Relaxed structures: P4/mbm V3B2(100) on Pm-3m TiIr3(111)

3 cells of V3B2(100) on 2 of TiIr3(111), with [010] along [10-1]; the film is strained by +4.5% and −4.7% in the plane and +0.3% along its normal. The learned potential PET-MAD placed the film on the substrate, for up to three pairs of terminations. DFT then relaxed up to 6 Å on each side of the interface, with the rest of the substrate held and the rest of the film rigid, and the same atoms of each slab alone.

The interface (24 B, 36 Ir, 12 Ti and 36 V atoms), relaxed in r2SCAN+rVV10:
108
Lattice="5.4317 0 0 0 9.408 0 0 0 38.4" pbc="T T F"
Ir 5.431 1.583 7.542
Ir 1.342 3.908 7.543
Ir 4.091 3.908 7.543
Ir 2.715 6.287 7.542
Ir 1.375 8.612 7.543
Ir 4.058 8.612 7.543
Ti 2.719 1.567 7.64
Ti 0.003 6.271 7.64
Ir 1.356 0.784 9.714
Ir 4.077 0.782 9.714
Ir 2.717 3.139 9.713
Ti 5.427 3.139 9.658
Ir 1.361 5.486 9.714
Ir 4.072 5.488 9.714
Ir 0.001 7.843 9.713
Ti 2.711 7.843 9.658
Ti 0 0 11.933
Ir 2.716 0 11.933
Ir 1.358 2.352 11.933
Ir 4.074 2.352 11.933
Ir 0 4.704 11.933
Ti 2.716 4.704 11.933
Ir 1.358 7.056 11.933
Ir 4.074 7.056 11.933
Ti 2.715 1.567 14.114
Ir 1.37 3.906 14.15
Ti 0.003 6.264 14.109
Ir 4.059 8.616 14.143
Ir 0.002 1.565 14.16
Ir 4.091 3.93 14.163
Ir 2.718 6.271 14.158
Ir 1.357 8.611 14.164
Ti 0.028 3.074 16.333
Ir 2.756 3.131 16.346
Ir 5.42 7.829 16.322
Ir 4.046 0.745 16.364
Ir 1.369 0.778 16.373
Ir 1.385 5.477 16.363
Ir 4.123 5.49 16.407
Ti 2.723 7.801 16.387
Ti 5.37 0.02 18.401
Ti 2.809 4.7 18.478
Ir 1.191 7.026 18.523
Ir 4.125 2.28 18.608
Ir 1.524 2.352 18.633
Ir 0.071 4.592 18.554
Ir 2.68 9.32 18.733
Ir 3.976 6.952 19.098
B 1.699 0.914 20.245
B 1.666 3.937 20.249
B 2.103 7.12 20.302
V 0.096 2.504 20.641
V 0.316 5.616 20.677
V 0.426 8.567 20.723
V 3.068 2.467 21.348
V 3.125 5.529 21.448
V 3.196 8.752 21.38
B 4.676 0.865 21.853
B 4.631 4.03 21.885
B 4.667 7.125 21.856
V 1.342 0.87 22.39
V 1.314 4.011 22.423
V 1.36 7.16 22.41
B 3.428 0.882 23.035
B 3.439 7.138 23.046
B 3.406 3.997 23.069
V 5.001 2.44 23.439
V 5.014 5.566 23.462
V 5.025 8.726 23.458
V 2.305 2.442 24.256
V 2.304 5.572 24.275
V 2.318 8.719 24.258
B 0.729 0.878 24.629
B 0.725 4.003 24.637
B 0.734 7.146 24.633
V 4.036 0.873 25.272
V 4.033 4.008 25.282
V 4.037 7.149 25.271
B 1.929 0.874 25.911
B 1.929 4.01 25.911
B 1.929 7.146 25.911
V 0.342 2.442 26.265
V 0.342 5.578 26.265
V 0.342 8.714 26.265
V 3.058 2.442 27.11
V 3.058 5.577 27.11
V 3.058 8.713 27.11
B 4.633 0.874 27.482
B 4.633 4.01 27.482
B 4.633 7.146 27.482
V 1.329 0.871 28.101
V 1.329 4.007 28.101
V 1.329 7.143 28.101
B 3.411 0.873 28.786
B 3.411 4.009 28.786
B 3.411 7.145 28.786
V 4.972 2.44 29.149
V 4.972 5.576 29.149
V 4.972 8.712 29.149
V 2.265 2.44 29.913
V 2.265 5.576 29.913
V 2.265 8.712 29.913
B 0.721 0.872 30.207
B 0.721 4.008 30.207
B 0.721 7.144 30.207
V 4.158 0.867 30.885
V 4.158 4.003 30.885
V 4.158 7.139 30.885

The strained slab of P4/mbm V3B2(100) alone (24 B and 36 V atoms), relaxed in r2SCAN+rVV10:
60
Lattice="5.4317 0 0 0 9.408 0 0 0 24" pbc="T T F"
B 1.856 0.858 6.758
B 1.856 3.994 6.758
B 1.856 7.13 6.758
V 0.431 2.426 6.99
V 0.431 5.562 6.99
V 0.432 8.698 6.99
V 3.091 2.426 7.734
V 3.091 5.562 7.734
V 3.091 8.698 7.734
B 4.678 0.858 8.106
B 4.678 3.994 8.106
B 4.678 7.13 8.106
V 1.327 0.858 8.809
V 1.327 3.994 8.809
V 1.327 7.13 8.809
B 3.447 0.858 9.353
B 3.447 3.994 9.353
B 3.447 7.13 9.353
V 5.012 2.426 9.773
V 5.012 5.562 9.773
V 5.012 8.698 9.773
V 2.327 2.426 10.608
V 2.327 5.562 10.608
V 2.327 8.698 10.608
B 0.729 0.858 10.985
B 0.729 3.994 10.985
B 0.729 7.13 10.985
V 4.042 0.858 11.608
V 4.042 3.994 11.608
V 4.042 7.13 11.608
B 1.937 0.859 12.252
B 1.937 3.995 12.252
B 1.937 7.131 12.252
V 0.35 2.426 12.606
V 0.35 5.562 12.606
V 0.35 8.698 12.606
V 3.067 2.426 13.451
V 3.067 5.562 13.451
V 3.067 8.698 13.451
B 4.641 0.858 13.822
B 4.641 3.994 13.822
B 4.641 7.13 13.822
V 1.337 0.856 14.441
V 1.337 3.992 14.441
V 1.337 7.128 14.441
B 3.419 0.858 15.127
B 3.419 3.994 15.127
B 3.419 7.13 15.127
V 4.98 2.425 15.49
V 4.98 5.561 15.49
V 4.98 8.697 15.49
V 2.273 2.424 16.254
V 2.273 5.56 16.254
V 2.273 8.696 16.254
B 0.729 0.856 16.548
B 0.729 3.992 16.548
B 0.729 7.128 16.548
V 4.166 0.851 17.226
V 4.166 3.987 17.226
V 4.166 7.123 17.226

The interface (24 B, 36 Ir, 12 Ti and 36 V atoms), relaxed in r2SCAN+rVV10:
108
Lattice="5.4317 0 0 0 9.408 0 0 0 38.4" pbc="T T F"
Ir 5.431 1.583 7.604
Ir 1.342 3.908 7.604
Ir 4.091 3.908 7.605
Ir 2.715 6.287 7.604
Ir 1.375 8.612 7.605
Ir 4.058 8.612 7.604
Ti 2.719 1.567 7.702
Ti 0.003 6.271 7.702
Ti 5.427 3.139 9.72
Ti 2.711 7.843 9.72
Ir 1.356 0.784 9.776
Ir 4.077 0.782 9.776
Ir 2.717 3.139 9.775
Ir 1.361 5.486 9.776
Ir 4.072 5.488 9.776
Ir 0.001 7.843 9.775
Ti 0 0 11.995
Ir 2.716 0 11.995
Ir 1.358 2.352 11.995
Ir 4.074 2.352 11.995
Ir 0 4.704 11.995
Ti 2.716 4.704 11.995
Ir 1.358 7.056 11.995
Ir 4.074 7.056 11.995
Ti 0.012 6.289 14.134
Ti 2.715 1.552 14.175
Ir 5.428 1.575 14.222
Ir 1.351 3.91 14.197
Ir 4.076 3.916 14.206
Ir 2.723 6.281 14.217
Ir 1.357 8.628 14.247
Ir 4.066 8.628 14.239
Ir 2.7 3.114 16.389
Ti 5.383 3.133 16.401
Ir 1.335 5.5 16.351
Ir 4.138 5.535 16.389
Ir 1.333 0.805 16.452
Ir 4.08 0.79 16.454
Ir 0.006 7.846 16.502
Ti 2.697 7.83 16.451
Ti 2.814 4.718 18.248
Ti 0.001 0.017 18.633
Ir 2.706 0.026 18.616
Ir 1.252 2.561 18.666
Ir 1.17 6.816 18.69
Ir 3.977 2.341 18.796
Ir 3.972 7.076 18.83
Ir 5.131 4.676 19.622
V 2.234 1.501 20.613
V 2.273 4.69 20.637
V 2.206 7.883 20.575
B 0.772 3.107 20.79
B 0.766 6.261 20.812
B 0.713 0.006 20.971
V 4.06 9.381 21.263
V 4.04 3.082 21.369
V 4.034 6.297 21.36
B 1.938 3.105 22.122
B 1.94 6.281 22.117
B 1.944 9.396 22.168
V 0.319 1.568 22.487
V 0.331 4.691 22.457
V 0.318 7.815 22.484
V 3.061 1.553 23.308
V 3.057 4.691 23.299
V 3.059 7.827 23.306
B 4.619 3.128 23.632
B 4.619 6.255 23.629
B 4.61 9.395 23.632
V 1.309 3.129 24.298
V 1.308 6.255 24.296
V 1.302 9.393 24.311
B 3.424 3.123 24.923
B 3.423 6.258 24.921
B 3.423 9.394 24.922
V 5.005 1.558 25.287
V 5.006 4.691 25.279
V 5.004 7.823 25.285
V 2.288 1.555 26.148
V 2.288 4.691 26.148
V 2.288 7.827 26.148
B 0.712 3.123 26.507
B 0.712 6.259 26.507
B 0.712 9.396 26.507
V 4.025 3.122 27.119
V 4.025 6.258 27.119
V 4.025 9.394 27.119
B 1.91 3.124 27.81
B 1.91 6.26 27.81
B 1.91 9.396 27.81
V 0.344 1.555 28.136
V 0.344 4.691 28.136
V 0.344 7.827 28.136
V 3.049 1.556 28.963
V 3.049 4.692 28.963
V 3.049 7.828 28.963
B 4.697 3.123 29.298
B 4.697 6.259 29.298
B 4.697 9.395 29.298
V 1.345 3.118 30.118
V 1.345 6.254 30.118
V 1.345 9.39 30.118
B 3.484 3.122 30.502
B 3.484 6.258 30.502
B 3.484 9.394 30.502
V 4.868 1.554 30.827
V 4.868 4.689 30.827
V 4.868 7.825 30.827

The strained slab of P4/mbm V3B2(100) alone (24 B and 36 V atoms), relaxed in r2SCAN+rVV10:
60
Lattice="5.4317 0 0 0 9.408 0 0 0 24" pbc="T T F"
V 2.152 1.559 6.888
V 2.152 4.695 6.888
V 2.152 7.831 6.888
B 0.776 3.127 7.209
B 0.776 6.263 7.209
B 0.776 9.399 7.209
V 4.043 3.127 7.603
V 4.043 6.263 7.603
V 4.043 9.399 7.603
B 1.971 3.127 8.431
B 1.971 6.263 8.431
B 1.971 9.399 8.431
V 0.3 1.559 8.746
V 0.3 4.695 8.746
V 0.3 7.831 8.746
V 3.047 1.559 9.581
V 3.047 4.695 9.581
V 3.047 7.831 9.581
B 4.596 3.127 9.908
B 4.596 6.263 9.908
B 4.596 9.399 9.908
V 1.289 3.127 10.584
V 1.289 6.263 10.584
V 1.289 9.399 10.584
B 3.406 3.127 11.201
B 3.406 6.263 11.201
B 3.406 9.399 11.201
V 4.989 1.559 11.563
V 4.989 4.695 11.563
V 4.989 7.831 11.563
V 2.269 1.559 12.43
V 2.269 4.695 12.43
V 2.269 7.831 12.43
B 0.694 3.127 12.789
B 0.694 6.263 12.789
B 0.694 9.4 12.789
V 4.006 3.126 13.401
V 4.006 6.262 13.401
V 4.006 9.398 13.401
B 1.891 3.128 14.092
B 1.891 6.264 14.092
B 1.891 9.4 14.092
V 0.326 1.559 14.417
V 0.326 4.695 14.417
V 0.326 7.831 14.417
V 3.03 1.56 15.245
V 3.03 4.696 15.245
V 3.03 7.832 15.245
B 4.678 3.127 15.58
B 4.678 6.263 15.58
B 4.678 9.399 15.58
V 1.326 3.122 16.4
V 1.326 6.258 16.4
V 1.326 9.395 16.4
B 3.465 3.127 16.784
B 3.465 6.262 16.784
B 3.465 9.399 16.784
V 4.849 1.558 17.109
V 4.849 4.694 17.109
V 4.849 7.83 17.109

The interface (24 B, 36 Ir, 12 Ti and 36 V atoms), relaxed in r2SCAN+rVV10:
108
Lattice="5.4317 0 0 0 9.408 0 0 0 38.4" pbc="T T F"
Ir 5.431 1.583 7.572
Ir 1.342 3.908 7.573
Ir 4.091 3.908 7.573
Ir 2.715 6.287 7.572
Ir 1.375 8.612 7.573
Ir 4.058 8.612 7.573
Ti 2.719 1.567 7.67
Ti 0.003 6.271 7.67
Ir 1.356 0.784 9.745
Ir 4.077 0.782 9.744
Ir 2.717 3.139 9.743
Ti 5.427 3.139 9.688
Ir 1.361 5.486 9.744
Ir 4.072 5.488 9.745
Ir 0.001 7.843 9.743
Ti 2.711 7.843 9.688
Ti 0 0 11.963
Ir 2.716 0 11.963
Ir 1.358 2.352 11.963
Ir 4.074 2.352 11.963
Ir 0 4.704 11.963
Ti 2.716 4.704 11.963
Ir 1.358 7.056 11.963
Ir 4.074 7.056 11.963
Ti 2.71 1.549 14.129
Ti 5.413 6.265 14.141
Ir 5.421 1.573 14.166
Ir 1.343 3.926 14.189
Ir 4.065 3.915 14.186
Ir 2.709 6.27 14.195
Ir 1.363 8.623 14.19
Ir 4.081 8.605 14.204
Ti 0.02 3.154 16.322
Ir 1.322 0.797 16.372
Ir 4.085 0.774 16.375
Ir 2.7 3.093 16.365
Ir 1.315 5.49 16.448
Ir 4.06 5.471 16.423
Ir 0.032 7.81 16.433
Ti 2.712 7.796 16.369
Ti 2.541 4.544 18.406
Ir 2.698 0.048 18.48
Ir 4.153 2.412 18.498
Ir 4.18 7.051 18.599
Ti 0.026 9.378 18.607
Ir 5.379 4.713 18.873
Ir 1.308 2.294 18.977
Ir 1.454 6.998 19.227
V 3.27 1.582 20.404
V 3.51 5.439 20.398
V 3.387 8.345 20.448
B 1.272 5.137 20.666
B 1.228 8.352 20.927
B 1.24 1.972 21.064
V 5.113 3.449 21.163
V 5.128 6.763 21.347
V 5.107 0.426 21.522
V 2.399 3.592 22.094
V 2.363 6.703 22.168
V 2.39 0.391 22.311
B 3.952 2.003 22.534
B 3.989 5.113 22.503
B 3.967 8.255 22.597
V 0.662 5.097 23.067
V 0.638 2.008 23.181
V 0.644 8.248 23.182
B 2.762 2.01 23.821
B 2.762 5.12 23.779
B 2.764 8.232 23.856
V 4.348 3.564 24.139
V 4.338 0.422 24.221
V 4.352 6.67 24.163
V 1.625 0.422 25.043
V 1.633 3.562 25.009
V 1.629 6.68 25.023
B 0.059 5.118 25.347
B 0.054 1.995 25.38
B 0.054 8.249 25.382
V 3.372 1.984 26.02
V 3.372 5.12 26.02
V 3.372 8.256 26.02
B 1.259 1.986 26.652
B 1.259 5.122 26.652
B 1.259 8.258 26.652
V 5.093 0.418 27.012
V 5.093 3.554 27.012
V 5.093 6.69 27.012
V 2.401 0.417 27.852
V 2.401 3.553 27.852
V 2.401 6.689 27.852
B 3.975 1.986 28.266
B 3.975 5.122 28.266
B 3.975 8.258 28.266
V 0.659 1.984 28.812
V 0.659 5.12 28.812
V 0.659 8.256 28.812
B 2.738 1.983 29.526
B 2.738 5.119 29.526
B 2.738 8.255 29.526
V 4.317 0.417 29.894
V 4.317 3.553 29.894
V 4.317 6.689 29.894
V 1.552 0.417 30.668
V 1.552 3.553 30.668
V 1.552 6.689 30.668
B 0.146 1.985 30.852
B 0.146 5.121 30.852
B 0.146 8.257 30.852

The strained slab of P4/mbm V3B2(100) alone (24 B and 36 V atoms), relaxed in r2SCAN+rVV10:
60
Lattice="5.4317 0 0 0 9.408 0 0 0 24" pbc="T T F"
V 3.255 1.985 6.764
V 3.255 5.121 6.764
V 3.255 8.257 6.764
B 1.226 1.986 7.45
B 1.226 5.122 7.45
B 1.226 8.258 7.45
V 5.117 0.418 7.705
V 5.117 3.554 7.705
V 5.117 6.691 7.705
V 2.388 0.418 8.524
V 2.388 3.554 8.524
V 2.388 6.69 8.524
B 3.961 1.986 8.874
B 3.961 5.122 8.874
B 3.961 8.258 8.874
V 0.616 1.986 9.559
V 0.616 5.122 9.559
V 0.616 8.258 9.559
B 2.755 1.986 10.186
B 2.755 5.122 10.186
B 2.755 8.258 10.186
V 4.329 0.418 10.544
V 4.329 3.554 10.544
V 4.329 6.69 10.544
V 1.619 0.418 11.392
V 1.619 3.554 11.392
V 1.619 6.69 11.392
B 0.035 1.986 11.75
B 0.035 5.122 11.75
B 0.035 8.258 11.75
V 3.355 1.985 12.393
V 3.355 5.121 12.393
V 3.355 8.257 12.393
B 1.242 1.987 13.024
B 1.242 5.123 13.024
B 1.242 8.259 13.024
V 5.077 0.419 13.385
V 5.077 3.555 13.385
V 5.077 6.691 13.385
V 2.385 0.419 14.225
V 2.385 3.555 14.225
V 2.385 6.691 14.225
B 3.958 1.987 14.639
B 3.958 5.123 14.639
B 3.958 8.259 14.639
V 0.643 1.985 15.185
V 0.643 5.121 15.185
V 0.643 8.257 15.185
B 2.721 1.984 15.899
B 2.721 5.12 15.899
B 2.721 8.257 15.899
V 4.301 0.419 16.267
V 4.301 3.555 16.267
V 4.301 6.691 16.267
V 1.536 0.419 17.041
V 1.536 3.555 17.041
V 1.536 6.691 17.041
B 0.129 1.987 17.225
B 0.129 5.123 17.225
B 0.129 8.259 17.225
